Relaxed crystal structures

BaV2O5(SeO3) (Pnma), relaxed in r2SCAN:
{"group": "Pnma", "cell": {"a": 14.051, "b": 5.366, "c": 9.02}, "sites": [["Ba", "4c", 0.0784, 0.25, 0.199], ["V", "4c", 0.2868, 0.25, 0.4404], ["V", "4c", 0.3391, 0.25, 0.0313], ["Se", "4c", 0.1021, 0.25, 0.7798], ["O", "4c", 0.2754, 0.25, 0.1878], ["O", "4c", 0.3043, 0.25, 0.614], ["O", "4c", 0.451, 0.25, 0.079], ["O", "4c", 0.4851, 0.25, 0.7373], ["O", "8d", 0.112, 0.0041, 0.9061], ["O", "8d", 0.1932, 0.0133, 0.4226]]}

Ba8V15TcO40(SeO3)8 (Pm), relaxed in r2SCAN:
{"group": "Pm", "cell": {"a": 14.098, "b": 10.746, "c": 9.011, "beta": 90.07}, "sites": [["Tc", "1a", 0.2855, 0, 0.4284], ["Ba", "1a", 0.0733, 0, 0.1981], ["Ba", "1b", 0.0795, 0.5, 0.2016], ["Ba", "1a", 0.5789, 0, 0.3005], ["Ba", "1b", 0.5795, 0.5, 0.3013], ["Ba", "2c", 0.9209, 0.2493, 0.8013], ["Ba", "2c", 0.4206, 0.2475, 0.6987], ["V", "1b", 0.2883, 0.5, 0.4415], ["V", "1a", 0.7864, 0, 0.0604], ["V", "1b", 0.7863, 0.5, 0.0588], ["V", "2c", 0.7132, 0.2507, 0.5593], ["V", "2c", 0.2129, 0.251, 0.9414], ["V", "1a", 0.3389, 0, 0.0324], ["V", "1b", 0.3394, 0.5, 0.0305], ["V", "1a", 0.8379, 0, 0.4691], ["V", "1b", 0.8391, 0.5, 0.4688], ["V", "2c", 0.6609, 0.2501, 0.9682], ["V", "2c", 0.1592, 0.2527, 0.534], ["Se", "1a", 0.1044, 0, 0.7812], ["Se", "1b", 0.1004, 0.5, 0.7813], ["Se", "1a", 0.6039, 0, 0.7189], ["Se", "1b", 0.6017, 0.5, 0.7202], ["Se", "2c", 0.8974, 0.2511, 0.2204], ["Se", "2c", 0.4005, 0.2544, 0.2778], ["O", "1a", 0.2768, 0, 0.1949], ["O", "1b", 0.276, 0.5, 0.1866], ["O", "1a", 0.7745, 0, 0.3121], ["O", "1b", 0.7759, 0.5, 0.3118], ["O", "2c", 0.7245, 0.2499, 0.812], ["O", "2c", 0.2237, 0.2488, 0.69], ["O", "1a", 0.3118, 0, 0.6147], ["O", "1b", 0.3056, 0.5, 0.6154], ["O", "1a", 0.8055, 0, 0.8869], ["O", "1b", 0.8033, 0.5, 0.885], ["O", "2c", 0.6961, 0.2506, 0.3854], ["O", "2c", 0.1959, 0.2503, 0.1153], ["O", "1a", 0.4505, 0, 0.0772], ["O", "1b", 0.4508, 0.5, 0.0788], ["O", "1a", 0.9494, 0, 0.4217], ["O", "1b", 0.9507, 0.5, 0.4214], ["O", "2c", 0.5494, 0.2499, 0.9197], ["O", "2c", 0.0479, 0.2625, 0.5824], ["O", "1a", 0.4875, 0, 0.7387], ["O", "1b", 0.4852, 0.5, 0.7358], ["O", "1a", 0.988, 0, 0.7604], ["O", "1b", 0.9837, 0.5, 0.7697], ["O", "2c", 0.5169, 0.2522, 0.2594], ["O", "2c", 0.0141, 0.2513, 0.2373], ["O", "2c", 0.1128, 0.1226, 0.9081], ["O", "2c", 0.1127, 0.3774, 0.908], ["O", "2c", 0.6126, 0.1228, 0.5924], ["O", "2c", 0.6126, 0.3771, 0.5938], ["O", "2c", 0.8878, 0.1269, 0.0956], ["O", "2c", 0.8871, 0.3728, 0.0928], ["O", "2c", 0.3912, 0.1315, 0.4047], ["O", "2c", 0.3914, 0.3756, 0.4052], ["O", "2c", 0.1831, 0.1192, 0.4259], ["O", "2c", 0.1968, 0.381, 0.4224], ["O", "2c", 0.6934, 0.1183, 0.0768], ["O", "2c", 0.6931, 0.3817, 0.0768], ["O", "2c", 0.8063, 0.1317, 0.5777], ["O", "2c", 0.8069, 0.3683, 0.5773], ["O", "2c", 0.3067, 0.1309, 0.9255], ["O", "2c", 0.3069, 0.3675, 0.9228]]}

Ba8V15ReO40(SeO3)8 (Pm), relaxed in r2SCAN:
{"group": "Pm", "cell": {"a": 14.134, "b": 10.759, "c": 8.989, "beta": 90.27}, "sites": [["Re", "1a", 0.2844, 0, 0.4247], ["Ba", "1a", 0.07, 0, 0.1917], ["Ba", "1b", 0.0778, 0.5, 0.1997], ["Ba", "1a", 0.581, 0, 0.2983], ["Ba", "1b", 0.5811, 0.5, 0.299], ["Ba", "2c", 0.9207, 0.2504, 0.8025], ["Ba", "2c", 0.4212, 0.2545, 0.7058], ["V", "1b", 0.2868, 0.5, 0.4392], ["V", "1a", 0.7873, 0, 0.0601], ["V", "1b", 0.7871, 0.5, 0.0592], ["V", "2c", 0.7135, 0.2499, 0.5593], ["V", "2c", 0.2102, 0.251, 0.9447], ["V", "1a", 0.3391, 0, 0.0311], ["V", "1b", 0.3375, 0.5, 0.0338], ["V", "1a", 0.839, 0, 0.4698], ["V", "1b", 0.8391, 0.5, 0.4694], ["V", "2c", 0.6618, 0.2498, 0.9685], ["V", "2c", 0.1583, 0.2531, 0.533], ["Se", "1a", 0.1013, 0, 0.781], ["Se", "1b", 0.1004, 0.5, 0.7831], ["Se", "1a", 0.6013, 0, 0.7177], ["Se", "1b", 0.6041, 0.5, 0.7189], ["Se", "2c", 0.8973, 0.2509, 0.2216], ["Se", "2c", 0.3995, 0.2561, 0.2759], ["O", "1a", 0.2777, 0, 0.2027], ["O", "1b", 0.2745, 0.5, 0.1921], ["O", "1a", 0.7753, 0, 0.3126], ["O", "1b", 0.776, 0.5, 0.3116], ["O", "2c", 0.7244, 0.2498, 0.8111], ["O", "2c", 0.224, 0.247, 0.6871], ["O", "1a", 0.3067, 0, 0.61], ["O", "1b", 0.3063, 0.5, 0.6134], ["O", "1a", 0.8049, 0, 0.886], ["O", "1b", 0.8043, 0.5, 0.885], ["O", "2c", 0.696, 0.25, 0.3848], ["O", "2c", 0.1946, 0.2476, 0.1196], ["O", "1a", 0.4508, 0, 0.0749], ["O", "1b", 0.4494, 0.5, 0.0826], ["O", "1a", 0.9502, 0, 0.4215], ["O", "1b", 0.9504, 0.5, 0.4222], ["O", "2c", 0.55, 0.249, 0.922], ["O", "2c", 0.0479, 0.2594, 0.5827], ["O", "1a", 0.4848, 0, 0.731], ["O", "1b", 0.4879, 0.5, 0.738], ["O", "1a", 0.9849, 0, 0.7617], ["O", "1b", 0.984, 0.5, 0.7675], ["O", "2c", 0.5155, 0.2515, 0.2637], ["O", "2c", 0.0136, 0.2508, 0.2402], ["O", "2c", 0.1107, 0.1224, 0.907], ["O", "2c", 0.1109, 0.377, 0.909], ["O", "2c", 0.6127, 0.1227, 0.5915], ["O", "2c", 0.6128, 0.3772, 0.5926], ["O", "2c", 0.8883, 0.1269, 0.0959], ["O", "2c", 0.8876, 0.3727, 0.094], ["O", "2c", 0.3875, 0.1294, 0.4013], ["O", "2c", 0.3888, 0.3738, 0.4064], ["O", "2c", 0.1854, 0.1191, 0.4212], ["O", "2c", 0.1937, 0.3819, 0.4239], ["O", "2c", 0.6942, 0.1186, 0.0776], ["O", "2c", 0.6937, 0.3816, 0.0765], ["O", "2c", 0.8069, 0.1318, 0.5775], ["O", "2c", 0.8066, 0.3683, 0.5773], ["O", "2c", 0.3083, 0.1293, 0.9269], ["O", "2c", 0.3065, 0.3688, 0.9254]]}

Ba8BiV15O40(SeO3)8 (Pm), relaxed in r2SCAN:
{"group": "Pm", "cell": {"a": 14.199, "b": 10.774, "c": 9.01, "beta": 90.08}, "sites": [["Bi", "1a", 0.2856, 0, 0.4359], ["Ba", "1a", 0.0661, 0, 0.1998], ["Ba", "1b", 0.0804, 0.5, 0.2031], ["Ba", "1a", 0.5799, 0, 0.2985], ["Ba", "1b", 0.5822, 0.5, 0.3], ["Ba", "2c", 0.9191, 0.2482, 0.8001], ["Ba", "2c", 0.4207, 0.2346, 0.7034], ["V", "1b", 0.2909, 0.5, 0.4407], ["V", "1a", 0.7856, 0, 0.0617], ["V", "1b", 0.7871, 0.5, 0.0565], ["V", "2c", 0.7123, 0.2525, 0.5575], ["V", "2c", 0.2114, 0.2534, 0.942], ["V", "1a", 0.3324, 0, 0.0385], ["V", "1b", 0.3391, 0.5, 0.0274], ["V", "1a", 0.8351, 0, 0.4697], ["V", "1b", 0.8392, 0.5, 0.4684], ["V", "2c", 0.6614, 0.2512, 0.9681], ["V", "2c", 0.1574, 0.2585, 0.5363], ["Se", "1a", 0.106, 0, 0.783], ["Se", "1b", 0.0974, 0.5, 0.7805], ["Se", "1a", 0.6148, 0, 0.7171], ["Se", "1b", 0.5998, 0.5, 0.7195], ["Se", "2c", 0.896, 0.2532, 0.2198], ["Se", "2c", 0.4048, 0.2608, 0.2717], ["O", "1a", 0.264, 0, 0.1988], ["O", "1b", 0.276, 0.5, 0.1827], ["O", "1a", 0.7734, 0, 0.3109], ["O", "1b", 0.7769, 0.5, 0.3111], ["O", "2c", 0.724, 0.2498, 0.8113], ["O", "2c", 0.2239, 0.2483, 0.6895], ["O", "1a", 0.3257, 0, 0.6427], ["O", "1b", 0.3071, 0.5, 0.6143], ["O", "1a", 0.8073, 0, 0.8888], ["O", "1b", 0.8021, 0.5, 0.8824], ["O", "2c", 0.6965, 0.2518, 0.3833], ["O", "2c", 0.1948, 0.255, 0.1158], ["O", "1a", 0.4418, 0, 0.0905], ["O", "1b", 0.4495, 0.5, 0.078], ["O", "1a", 0.9464, 0, 0.4257], ["O", "1b", 0.95, 0.5, 0.4212], ["O", "2c", 0.5507, 0.2546, 0.921], ["O", "2c", 0.0482, 0.2777, 0.5886], ["O", "1a", 0.5028, 0, 0.7634], ["O", "1b", 0.4844, 0.5, 0.7308], ["O", "1a", 0.9901, 0, 0.7637], ["O", "1b", 0.9815, 0.5, 0.7774], ["O", "2c", 0.5205, 0.2565, 0.2543], ["O", "2c", 0.0118, 0.2527, 0.2381], ["O", "2c", 0.1146, 0.1225, 0.91], ["O", "2c", 0.1131, 0.3781, 0.9075], ["O", "2c", 0.613, 0.1229, 0.5894], ["O", "2c", 0.6138, 0.3775, 0.5925], ["O", "2c", 0.8863, 0.1277, 0.0972], ["O", "2c", 0.8869, 0.3732, 0.0901], ["O", "2c", 0.3957, 0.1378, 0.3992], ["O", "2c", 0.3945, 0.3785, 0.4011], ["O", "2c", 0.1707, 0.1242, 0.4276], ["O", "2c", 0.2002, 0.3813, 0.4212], ["O", "2c", 0.6928, 0.1178, 0.075], ["O", "2c", 0.695, 0.3817, 0.0767], ["O", "2c", 0.8041, 0.1315, 0.5776], ["O", "2c", 0.8069, 0.3679, 0.5759], ["O", "2c", 0.3058, 0.1307, 0.9325], ["O", "2c", 0.3064, 0.3664, 0.9214]]}

Ba8IrV15O40(SeO3)8 (Pm), relaxed in r2SCAN:
{"group": "Pm", "cell": {"a": 13.896, "b": 10.7, "c": 9.053, "beta": 88.17}, "sites": [["Ir", "1a", 0.3837, 0, -0.0087], ["Ba", "1a", 0.0886, 0, 0.1888], ["Ba", "1b", 0.0784, 0.5, 0.1925], ["Ba", "1a", 0.5858, 0, 0.3296], ["Ba", "1b", 0.5755, 0.5, 0.3067], ["Ba", "2c", 0.9268, 0.253, 0.8048], ["Ba", "2c", 0.4205, 0.2592, 0.6897], ["V", "1a", 0.2957, 0, 0.4329], ["V", "1b", 0.285, 0.5, 0.4252], ["V", "1a", 0.7866, 0, 0.0628], ["V", "1b", 0.7867, 0.5, 0.0629], ["V", "2c", 0.7134, 0.2483, 0.5814], ["V", "2c", 0.2171, 0.2381, 0.9318], ["V", "1b", 0.3417, 0.5, 0.022], ["V", "1a", 0.8436, 0, 0.478], ["V", "1b", 0.8365, 0.5, 0.4712], ["V", "2c", 0.6572, 0.2494, 0.9803], ["V", "2c", 0.1621, 0.2471, 0.5199], ["Se", "1a", 0.0983, 0, 0.7729], ["Se", "1b", 0.111, 0.5, 0.7884], ["Se", "1a", 0.5923, 0, 0.7565], ["Se", "1b", 0.5968, 0.5, 0.7373], ["Se", "2c", 0.8979, 0.2478, 0.2203], ["Se", "2c", 0.4061, 0.249, 0.2673], ["O", "1a", 0.305, 0, 0.1551], ["O", "1b", 0.275, 0.5, 0.1799], ["O", "1a", 0.7794, 0, 0.3255], ["O", "1b", 0.7722, 0.5, 0.3188], ["O", "2c", 0.7244, 0.2502, 0.823], ["O", "2c", 0.2237, 0.2541, 0.6745], ["O", "1a", 0.3088, 0, 0.605], ["O", "1b", 0.3043, 0.5, 0.5975], ["O", "1a", 0.8014, 0, 0.8889], ["O", "1b", 0.8051, 0.5, 0.8891], ["O", "2c", 0.6892, 0.2378, 0.4113], ["O", "2c", 0.2033, 0.2242, 0.1063], ["O", "1a", 0.4933, 0, 0.0818], ["O", "1b", 0.4532, 0.5, 0.0749], ["O", "1a", 0.9558, 0, 0.4214], ["O", "1b", 0.9495, 0.5, 0.4196], ["O", "2c", 0.5458, 0.2476, 0.9281], ["O", "2c", 0.0484, 0.2398, 0.5682], ["O", "1a", 0.4686, 0, 0.7846], ["O", "1b", 0.4777, 0.5, 0.7486], ["O", "1a", 0.9804, 0, 0.7534], ["O", "1b", 0.9933, 0.5, 0.7617], ["O", "2c", 0.5248, 0.2524, 0.2539], ["O", "2c", 0.0159, 0.2498, 0.2329], ["O", "2c", 0.1036, 0.1252, 0.8963], ["O", "2c", 0.115, 0.3757, 0.9125], ["O", "2c", 0.6005, 0.1204, 0.6304], ["O", "2c", 0.61, 0.3772, 0.6117], ["O", "2c", 0.8894, 0.1259, 0.0939], ["O", "2c", 0.8869, 0.3728, 0.0964], ["O", "2c", 0.3974, 0.1262, 0.3958], ["O", "2c", 0.3902, 0.3721, 0.3925], ["O", "2c", 0.2027, 0.1182, 0.4079], ["O", "2c", 0.1915, 0.3814, 0.412], ["O", "2c", 0.6934, 0.1194, 0.0886], ["O", "2c", 0.6906, 0.3824, 0.0844], ["O", "2c", 0.8063, 0.1299, 0.5906], ["O", "2c", 0.8055, 0.3676, 0.5823], ["O", "2c", 0.2996, 0.1188, 0.8856], ["O", "2c", 0.3111, 0.364, 0.9194]]}

Ba7SnV16O40(SeO3)8 (Pm), relaxed in r2SCAN:
{"group": "Pm", "cell": {"a": 13.95, "b": 10.725, "c": 9.024, "beta": 90.61}, "sites": [["Sn", "1a", 0.0795, 0, 0.26], ["Ba", "1b", 0.0774, 0.5, 0.1939], ["Ba", "1a", 0.5839, 0, 0.2989], ["Ba", "1b", 0.5783, 0.5, 0.3009], ["Ba", "2c", 0.9245, 0.2489, 0.8078], ["Ba", "2c", 0.4198, 0.2516, 0.701], ["V", "1a", 0.2856, 0, 0.4367], ["V", "1b", 0.2845, 0.5, 0.436], ["V", "1a", 0.7913, 0, 0.0569], ["V", "1b", 0.7884, 0.5, 0.0646], ["V", "2c", 0.7157, 0.2497, 0.5611], ["V", "2c", 0.2104, 0.2488, 0.941], ["V", "1a", 0.3359, 0, 0.0358], ["V", "1b", 0.3382, 0.5, 0.0273], ["V", "1a", 0.8482, 0, 0.4739], ["V", "1b", 0.8425, 0.5, 0.4728], ["V", "2c", 0.6625, 0.2488, 0.9699], ["V", "2c", 0.1563, 0.2501, 0.5259], ["Se", "1a", 0.1022, 0, 0.778], ["Se", "1b", 0.0995, 0.5, 0.7757], ["Se", "1a", 0.6031, 0, 0.7204], ["Se", "1b", 0.6045, 0.5, 0.7186], ["Se", "2c", 0.8997, 0.2485, 0.2245], ["Se", "2c", 0.3958, 0.2514, 0.2786], ["O", "1a", 0.2734, 0, 0.1932], ["O", "1b", 0.2751, 0.5, 0.1839], ["O", "1a", 0.7839, 0, 0.3184], ["O", "1b", 0.7767, 0.5, 0.3172], ["O", "2c", 0.7258, 0.2491, 0.8133], ["O", "2c", 0.2237, 0.2478, 0.679], ["O", "1a", 0.2989, 0, 0.6112], ["O", "1b", 0.3034, 0.5, 0.6097], ["O", "1a", 0.8046, 0, 0.883], ["O", "1b", 0.8062, 0.5, 0.8915], ["O", "2c", 0.698, 0.2483, 0.3872], ["O", "2c", 0.1954, 0.2542, 0.114], ["O", "1a", 0.4491, 0, 0.0834], ["O", "1b", 0.4515, 0.5, 0.0762], ["O", "1a", 0.9641, 0, 0.4248], ["O", "1b", 0.9542, 0.5, 0.4225], ["O", "2c", 0.5494, 0.2511, 0.9225], ["O", "2c", 0.0453, 0.2587, 0.5785], ["O", "1a", 0.4851, 0, 0.7321], ["O", "1b", 0.4867, 0.5, 0.7344], ["O", "1a", 0.9843, 0, 0.7568], ["O", "1b", 0.9815, 0.5, 0.7596], ["O", "2c", 0.5136, 0.2436, 0.2681], ["O", "2c", 0.0172, 0.2434, 0.2454], ["O", "2c", 0.1111, 0.1262, 0.8991], ["O", "2c", 0.1099, 0.3772, 0.9021], ["O", "2c", 0.6151, 0.1223, 0.5939], ["O", "2c", 0.6141, 0.377, 0.5923], ["O", "2c", 0.8853, 0.1297, 0.0924], ["O", "2c", 0.8928, 0.3742, 0.1018], ["O", "2c", 0.3779, 0.1315, 0.41], ["O", "2c", 0.3892, 0.3749, 0.4022], ["O", "2c", 0.1799, 0.1135, 0.4174], ["O", "2c", 0.1928, 0.3802, 0.4163], ["O", "2c", 0.6928, 0.1164, 0.0775], ["O", "2c", 0.6961, 0.3802, 0.0808], ["O", "2c", 0.8122, 0.1306, 0.5781], ["O", "2c", 0.8097, 0.3673, 0.5803], ["O", "2c", 0.3055, 0.1315, 0.925], ["O", "2c", 0.3055, 0.3683, 0.9189]]}

TlBa7V16O40(SeO3)8 (Pm), relaxed in r2SCAN:
{"group": "Pm", "cell": {"a": 14.004, "b": 10.717, "c": 18.111, "beta": 90.22}, "sites": [["Tl", "1a", 0.0838, 0, 0.1306], ["Tl", "1b", 0.5751, 0.5, 0.647], ["Ba", "1a", 0.0777, 0, 0.6043], ["Ba", "1b", 0.0822, 0.5, 0.0952], ["Ba", "1b", 0.0793, 0.5, 0.6032], ["Ba", "1a", 0.5796, 0, 0.1503], ["Ba", "1a", 0.5763, 0, 0.6485], ["Ba", "1b", 0.5818, 0.5, 0.1528], ["Ba", "2c", 0.9224, 0.2499, 0.4043], ["Ba", "2c", 0.9212, 0.2503, 0.8972], ["Ba", "2c", 0.4171, 0.2522, 0.3517], ["Ba", "2c", 0.4237, 0.2504, 0.8512], ["V", "1a", 0.2851, 0, 0.2231], ["V", "1a", 0.288, 0, 0.7247], ["V", "1b", 0.2833, 0.5, 0.2188], ["V", "1b", 0.2911, 0.5, 0.7225], ["V", "1a", 0.7807, 0, 0.0251], ["V", "1a", 0.7872, 0, 0.5295], ["V", "1b", 0.7962, 0.5, 0.0419], ["V", "1b", 0.7868, 0.5, 0.529], ["V", "2c", 0.7173, 0.2513, 0.2797], ["V", "2c", 0.709, 0.2522, 0.7775], ["V", "2c", 0.2094, 0.2506, 0.472], ["V", "2c", 0.21, 0.2534, 0.9699], ["V", "1a", 0.3185, 0, 0.0215], ["V", "1a", 0.3362, 0, 0.5153], ["V", "1b", 0.3418, 0.5, 0.0155], ["V", "1b", 0.337, 0.5, 0.5151], ["V", "1a", 0.8444, 0, 0.234], ["V", "1a", 0.8351, 0, 0.7344], ["V", "1b", 0.8493, 0.5, 0.2377], ["V", "1b", 0.838, 0.5, 0.732], ["V", "2c", 0.6615, 0.2491, 0.4814], ["V", "2c", 0.6635, 0.2547, 0.987], ["V", "2c", 0.1546, 0.2519, 0.2653], ["V", "2c", 0.1623, 0.2511, 0.7669], ["Se", "1a", 0.1021, 0, 0.3921], ["Se", "1a", 0.1012, 0, 0.8926], ["Se", "1b", 0.0999, 0.5, 0.3914], ["Se", "1b", 0.1018, 0.5, 0.8854], ["Se", "1a", 0.603, 0, 0.3568], ["Se", "1a", 0.605, 0, 0.8595], ["Se", "1b", 0.6033, 0.5, 0.3591], ["Se", "1b", 0.6025, 0.5, 0.8614], ["Se", "2c", 0.9071, 0.2301, 0.11], ["Se", "2c", 0.8975, 0.2515, 0.6105], ["Se", "2c", 0.3949, 0.2529, 0.1396], ["Se", "2c", 0.3939, 0.2484, 0.642], ["O", "1a", 0.2387, 0, 0.0941], ["O", "1a", 0.2758, 0, 0.5943], ["O", "1b", 0.2771, 0.5, 0.0933], ["O", "1b", 0.2789, 0.5, 0.5957], ["O", "1a", 0.7798, 0, 0.1568], ["O", "1a", 0.7734, 0, 0.655], ["O", "1b", 0.785, 0.5, 0.1594], ["O", "1b", 0.7798, 0.5, 0.6519], ["O", "2c", 0.7259, 0.2475, 0.4033], ["O", "2c", 0.7254, 0.252, 0.9091], ["O", "2c", 0.2179, 0.2504, 0.3433], ["O", "2c", 0.2261, 0.2515, 0.8455], ["O", "1a", 0.2996, 0, 0.3095], ["O", "1a", 0.3044, 0, 0.8114], ["O", "1b", 0.3017, 0.5, 0.3053], ["O", "1b", 0.3058, 0.5, 0.8094], ["O", "1a", 0.8064, 0, 0.4432], ["O", "1a", 0.7946, 0, 0.9388], ["O", "1b", 0.8074, 0.5, 0.4426], ["O", "1b", 0.8238, 0.5, 0.9568], ["O", "2c", 0.7003, 0.2528, 0.1929], ["O", "2c", 0.6922, 0.2489, 0.6913], ["O", "2c", 0.1943, 0.2633, 0.0562], ["O", "2c", 0.1942, 0.251, 0.5585], ["O", "1a", 0.4248, 0, 0.0586], ["O", "1a", 0.4496, 0, 0.5351], ["O", "1b", 0.4536, 0.5, 0.0424], ["O", "1b", 0.4502, 0.5, 0.5316], ["O", "1a", 0.9594, 0, 0.2085], ["O", "1a", 0.9482, 0, 0.7131], ["O", "1b", 0.9611, 0.5, 0.2134], ["O", "1b", 0.9515, 0.5, 0.7122], ["O", "2c", 0.5492, 0.2516, 0.4566], ["O", "2c", 0.5513, 0.2696, 0.9652], ["O", "2c", 0.042, 0.2593, 0.2867], ["O", "2c", 0.0498, 0.2513, 0.7903], ["O", "1a", 0.485, 0, 0.3608], ["O", "1a", 0.4895, 0, 0.8781], ["O", "1b", 0.4855, 0.5, 0.3628], ["O", "1b", 0.4855, 0.5, 0.8718], ["O", "1a", 0.9858, 0, 0.377], ["O", "1a", 0.9836, 0, 0.8842], ["O", "1b", 0.9831, 0.5, 0.3798], ["O", "1b", 0.9849, 0.5, 0.8763], ["O", "2c", 0.5122, 0.2432, 0.1362], ["O", "2c", 0.5093, 0.2431, 0.6278], ["O", "2c", 0.0262, 0.1991, 0.1109], ["O", "2c", 0.0146, 0.2483, 0.6213], ["O", "2c", 0.1072, 0.1236, 0.4549], ["O", "2c", 0.1122, 0.125, 0.954], ["O", "2c", 0.1075, 0.3765, 0.4542], ["O", "2c", 0.111, 0.3787, 0.9498], ["O", "2c", 0.6165, 0.1224, 0.2939], ["O", "2c", 0.6075, 0.1238, 0.7969], ["O", "2c", 0.6166, 0.378, 0.2957], ["O", "2c", 0.6103, 0.3739, 0.8007], ["O", "2c", 0.8758, 0.1308, 0.039], ["O", "2c", 0.8873, 0.1272, 0.5479], ["O", "2c", 0.9097, 0.3674, 0.0609], ["O", "2c", 0.8913, 0.373, 0.5468], ["O", "2c", 0.3738, 0.1297, 0.2035], ["O", "2c", 0.3869, 0.1257, 0.7063], ["O", "2c", 0.3876, 0.3739, 0.2026], ["O", "2c", 0.3866, 0.3701, 0.7065], ["O", "2c", 0.1808, 0.1138, 0.2145], ["O", "2c", 0.1936, 0.1183, 0.7135], ["O", "2c", 0.1921, 0.38, 0.209], ["O", "2c", 0.1933, 0.3826, 0.7132], ["O", "2c", 0.6842, 0.1159, 0.0378], ["O", "2c", 0.6921, 0.1179, 0.5362], ["O", "2c", 0.7078, 0.3794, 0.0452], ["O", "2c", 0.6961, 0.3796, 0.5347], ["O", "2c", 0.8119, 0.1302, 0.287], ["O", "2c", 0.8023, 0.1314, 0.7886], ["O", "2c", 0.8131, 0.367, 0.2894], ["O", "2c", 0.8039, 0.3687, 0.7867], ["O", "2c", 0.3021, 0.1314, 0.4607], ["O", "2c", 0.304, 0.1308, 0.9651], ["O", "2c", 0.302, 0.3684, 0.4603], ["O", "2c", 0.3087, 0.3682, 0.9618]]}

Ba7InV16O40(SeO3)8 (Pmn21), relaxed in r2SCAN:
{"group": "Pmn2_1", "cell": {"a": 10.694, "b": 18.254, "c": 13.861}, "sites": [["Ba", "2a", 0, 0.2244, 0], ["Ba", "2a", 0, 0.2741, 0.4943], ["Ba", "2a", 0, 0.7265, 0.9906], ["Ba", "4b", 0.2468, 0.0208, 0.8388], ["Ba", "4b", 0.2493, 0.5275, 0.8343], ["In", "2a", 0, 0.7286, 0.501], ["V", "2a", 0, 0.1388, 0.2555], ["V", "2a", 0, 0.1684, 0.7169], ["V", "2a", 0, 0.3469, 0.2044], ["V", "2a", 0, 0.3624, 0.7637], ["V", "2a", 0, 0.6398, 0.2585], ["V", "2a", 0, 0.6473, 0.7021], ["V", "2a", 0, 0.8512, 0.7261], ["V", "2a", 0, 0.8528, 0.1967], ["V", "4b", 0.2438, 0.1109, 0.5801], ["V", "4b", 0.246, 0.3933, 0.071], ["V", "4b", 0.2469, 0.0956, 0.1207], ["V", "4b", 0.2489, 0.4022, 0.6291], ["Se", "2a", 0, 0.0086, 0.0215], ["Se", "2a", 0, 0.4814, 0.5208], ["Se", "2a", 0, 0.5199, 0.0191], ["Se", "2a", 0, 0.9842, 0.5137], ["Se", "4b", 0.2238, 0.7651, 0.3236], ["Se", "4b", 0.2493, 0.2662, 0.3107], ["O", "2a", 0, 0.085, 0.7526], ["O", "2a", 0, 0.1618, 0.3692], ["O", "2a", 0, 0.2174, 0.1939], ["O", "2a", 0, 0.2828, 0.7025], ["O", "2a", 0, 0.3422, 0.8778], ["O", "2a", 0, 0.4329, 0.2211], ["O", "2a", 0, 0.4938, 0.403], ["O", "2a", 0, 0.5105, 0.9009], ["O", "2a", 0, 0.5613, 0.7181], ["O", "2a", 0, 0.6588, 0.3765], ["O", "2a", 0, 0.7186, 0.1981], ["O", "2a", 0, 0.7822, 0.6428], ["O", "2a", 0, 0.8146, 0.8334], ["O", "2a", 0, 0.9384, 0.2101], ["O", "2a", 0, 0.9848, 0.907], ["O", "2a", 0, 0.994, 0.3953], ["O", "4b", 0.1153, 0.8403, 0.0966], ["O", "4b", 0.1166, 0.6575, 0.5936], ["O", "4b", 0.1201, 0.3366, 0.1106], ["O", "4b", 0.1208, 0.1685, 0.6284], ["O", "4b", 0.1224, 0.0721, 0.0199], ["O", "4b", 0.1227, 0.418, 0.5275], ["O", "4b", 0.1231, 0.5829, 0.0278], ["O", "4b", 0.1241, 0.3279, 0.3069], ["O", "4b", 0.1274, 0.9245, 0.5221], ["O", "4b", 0.1299, 0.5872, 0.2239], ["O", "4b", 0.13, 0.6706, 0.7996], ["O", "4b", 0.1302, 0.9092, 0.7141], ["O", "4b", 0.1317, 0.0853, 0.2191], ["O", "4b", 0.1325, 0.4138, 0.7256], ["O", "4b", 0.1331, 0.8392, 0.2883], ["O", "4b", 0.1358, 0.1897, 0.832], ["O", "4b", 0.1809, 0.7635, 0.4408], ["O", "4b", 0.2235, 0.0893, 0.4674], ["O", "4b", 0.2339, 0.1808, 0.1039], ["O", "4b", 0.2359, 0.4137, 0.9567], ["O", "4b", 0.2474, 0.0327, 0.6418], ["O", "4b", 0.2482, 0.3159, 0.6155], ["O", "4b", 0.2483, 0.4717, 0.1343], ["O", "4b", 0.2478, 0.7448, 0.9291]]}
